Relaxed surfaces of Ni3RhAs2 (P4mm)

Miller indices refer to the conventional cell with roughly a = 3.5 Å, c = 5.9 Å. A slab's termination, or an adsorbate's site, needn't be the most stable one. Unless it was free, the lattice is the bulk crystal's, which may come from another functional.

A (111) slab (8 As, 12 Ni and 4 Rh atoms), relaxed in RPBE with the first 13 atoms held:
24
Lattice="5.144 0 0 2.572 6.6483 0 0 0 22.6111" pbc="T T F"
As 5.144 0.445 5.896
Rh 2.572 1.027 6.418
Ni 3.887 5.207 6.498
Ni 6.401 5.207 6.498
As 2.572 3.351 6.928
Ni 5.144 2.539 7.016
As 5.144 6.134 8.292
Rh 5.144 0.051 8.529
Ni 3.858 4.147 8.853
Ni 6.43 4.147 8.853
Ni 2.572 1.638 9.195
As 5.144 2.241 9.448
As 2.572 5.139 10.663
Rh 5.144 5.713 10.818
Ni 1.269 3.181 11.232
Ni 3.875 3.181 11.232
Ni 5.144 0.662 11.52
As 2.572 1.276 11.778
Rh 2.572 4.791 13.127
As 5.144 4.056 13.186
Ni 1.304 2.116 13.569
Ni 3.84 2.116 13.569
Ni 5.144 6.355 13.584
As 5.144 0.301 14.18

A (111) slab (8 As, 12 Ni and 4 Rh atoms), relaxed in RPBE with the first 13 atoms held:
24
Lattice="5.144 0 0 2.572 6.6483 0 0 0 22.6111" pbc="T T F"
As 5.144 0.29 5.914
Ni 1.302 2.113 6.527
Ni 3.842 2.113 6.527
Ni 5.144 6.341 6.473
As 5.144 4.049 6.936
Rh 2.572 4.78 6.983
As 2.572 1.246 8.292
Ni 5.144 0.643 8.545
Ni 1.286 3.152 8.887
Ni 3.858 3.152 8.887
Rh 5.144 5.705 9.21
As 2.572 5.139 9.448
As 5.144 2.241 10.663
Ni 2.572 1.618 10.806
Ni 3.833 4.108 11.286
Ni 6.455 4.108 11.286
Rh 5.144 0.039 11.49
As 5.144 6.088 11.777
Ni 5.144 2.524 13.09
As 2.572 3.351 13.222
Rh 2.572 1.014 13.628
Ni 3.881 5.219 13.599
Ni 6.407 5.219 13.599
As 5.144 0.445 14.191

A (111) slab with H added as an adsorbate (8 As, 1 H, 12 Ni and 4 Rh atoms), relaxed in RPBE with the first 13 atoms held:
25
Lattice="5.144 0 0 2.572 6.6483 0 0 0 22.6111" pbc="T T F"
As 5.144 0.29 5.914
Ni 1.302 2.113 6.527
Ni 3.842 2.113 6.527
Ni 5.144 6.341 6.473
As 5.144 4.049 6.936
Rh 2.572 4.78 6.983
As 2.572 1.246 8.292
Ni 5.144 0.643 8.545
Ni 1.286 3.152 8.887
Ni 3.858 3.152 8.887
Rh 5.144 5.705 9.21
As 2.572 5.139 9.448
As 5.144 2.241 10.663
Ni 2.572 1.636 10.809
Ni 3.832 4.132 11.276
Ni 6.456 4.132 11.276
Rh 5.144 0.06 11.608
As 5.144 6.094 11.753
Ni 5.144 2.556 13.092
As 2.572 3.377 13.21
Rh 2.572 1.041 13.579
Ni 3.882 5.239 13.658
Ni 6.406 5.239 13.658
As 5.144 0.498 14.242
H 5.144 4.899 14.617

A (111) slab with H added as an adsorbate (8 As, 1 H, 12 Ni and 4 Rh atoms), relaxed in RPBE with the first 13 atoms held:
25
Lattice="5.144 0 0 2.572 6.6483 0 0 0 22.6111" pbc="T T F"
As 5.144 0.29 5.914
Ni 1.302 2.113 6.527
Ni 3.842 2.113 6.527
Ni 5.144 6.341 6.473
As 5.144 4.049 6.936
Rh 2.572 4.78 6.983
As 2.572 1.246 8.292
Ni 5.144 0.643 8.545
Ni 1.286 3.152 8.887
Ni 3.858 3.152 8.887
Rh 5.144 5.705 9.21
As 2.572 5.139 9.448
As 5.144 2.241 10.663
Ni 2.572 1.628 10.817
Ni 3.834 4.126 11.258
Ni 6.454 4.126 11.258
Rh 5.144 0.079 11.627
As 5.144 6.083 11.765
Ni 5.144 2.608 13.2
As 2.572 3.319 13.165
Rh 2.572 0.997 13.604
Ni 3.88 5.17 13.646
Ni 6.408 5.17 13.646
As 5.144 0.446 14.255
H 5.144 4.246 14.262

A (111) slab with H added as an adsorbate (8 As, 1 H, 12 Ni and 4 Rh atoms), relaxed in RPBE with the first 13 atoms held:
25
Lattice="5.144 0 0 2.572 6.6483 0 0 0 22.6111" pbc="T T F"
As 5.144 0.445 5.896
Rh 2.572 1.027 6.418
Ni 3.887 5.207 6.498
Ni 6.401 5.207 6.498
As 2.572 3.351 6.928
Ni 5.144 2.539 7.016
As 5.144 6.134 8.292
Rh 5.144 0.051 8.529
Ni 3.858 4.147 8.853
Ni 6.43 4.147 8.853
Ni 2.572 1.638 9.195
As 5.144 2.241 9.448
As 2.572 5.139 10.663
Rh 5.143 5.703 10.832
Ni 1.273 3.177 11.226
Ni 3.87 3.174 11.219
Ni 5.141 0.635 11.603
As 2.573 1.275 11.778
As 5.157 4.109 13.126
Rh 2.585 4.766 13.224
Ni 1.302 2.144 13.608
Ni 3.85 2.189 13.61
Ni 5.263 6.385 13.585
As 5.115 0.322 14.24
H 2.572 3.125 14.234

A (111) slab with H added as an adsorbate (8 As, 1 H, 12 Ni and 4 Rh atoms), relaxed in RPBE with the first 13 atoms held:
25
Lattice="5.144 0 0 2.572 6.6483 0 0 0 22.6111" pbc="T T F"
As 5.144 0.29 5.914
Ni 1.302 2.113 6.527
Ni 3.842 2.113 6.527
Ni 5.144 6.341 6.473
As 5.144 4.049 6.936
Rh 2.572 4.78 6.983
As 2.572 1.246 8.292
Ni 5.144 0.643 8.545
Ni 1.286 3.152 8.887
Ni 3.858 3.152 8.887
Rh 5.144 5.705 9.21
As 2.572 5.139 9.448
As 5.144 2.241 10.663
Ni 2.57 1.628 10.831
Ni 3.828 4.101 11.298
Ni 6.459 4.116 11.282
Rh 5.135 0.065 11.545
As 5.133 6.073 11.756
Ni 5.202 2.544 13.099
As 2.572 3.362 13.251
Ni 3.887 5.234 13.608
Ni 6.405 5.219 13.604
Rh 2.632 1.032 13.69
As 5.145 0.448 14.178
H 2.58 0.928 15.263

A (111) slab with CH3 added as an adsorbate (8 As, 1 C, 3 H, 12 Ni and 4 Rh atoms), relaxed in RPBE with the first 13 atoms held:
28
Lattice="5.144 0 0 2.572 6.6483 0 0 0 22.6111" pbc="T T F"
As 5.144 0.445 5.896
Rh 2.572 1.027 6.418
Ni 3.887 5.207 6.498
Ni 6.401 5.207 6.498
As 2.572 3.351 6.928
Ni 5.144 2.539 7.016
As 5.144 6.134 8.292
Rh 5.144 0.051 8.529
Ni 3.858 4.147 8.853
Ni 6.43 4.147 8.853
Ni 2.572 1.638 9.195
As 5.144 2.241 9.448
As 2.572 5.139 10.663
Rh 5.138 5.731 10.78
Ni 3.875 3.188 11.244
Ni 1.271 3.187 11.258
Ni 5.136 0.715 11.383
As 2.576 1.27 11.781
Rh 2.598 4.824 13.137
As 5.156 4.022 13.229
Ni 1.234 1.973 13.559
Ni 3.826 2.092 13.576
Ni 5.274 6.329 13.576
As 5.013 0.254 14.431
C 5.098 0.063 16.435
H 7.058 5.852 16.73
H 3.571 6.553 16.724
H 4.711 0.985 16.884

A (111) slab with CH3 added as an adsorbate (8 As, 1 C, 3 H, 12 Ni and 4 Rh atoms), relaxed in RPBE with the first 13 atoms held:
28
Lattice="5.144 0 0 2.572 6.6483 0 0 0 22.6111" pbc="T T F"
As 5.144 0.29 5.914
Ni 1.302 2.113 6.527
Ni 3.842 2.113 6.527
Ni 5.144 6.341 6.473
As 5.144 4.049 6.936
Rh 2.572 4.78 6.983
As 2.572 1.246 8.292
Ni 5.144 0.643 8.545
Ni 1.286 3.152 8.887
Ni 3.858 3.152 8.887
Rh 5.144 5.705 9.21
As 2.572 5.139 9.448
As 5.144 2.241 10.663
Ni 2.574 1.61 10.76
Ni 3.842 4.111 11.317
Ni 6.452 4.103 11.32
Rh 2.572 6.638 11.368
As 5.146 6.126 11.795
Ni 5.12 2.515 13.115
As 2.574 3.431 13.277
Ni 3.85 5.355 13.603
Ni 6.443 5.356 13.601
Rh 2.572 1.086 13.652
As 5.147 0.549 14.439
C 5.15 0.778 16.444
H 5.564 1.767 16.671
H 4.119 0.7 16.807
H 3.199 6.636 16.88
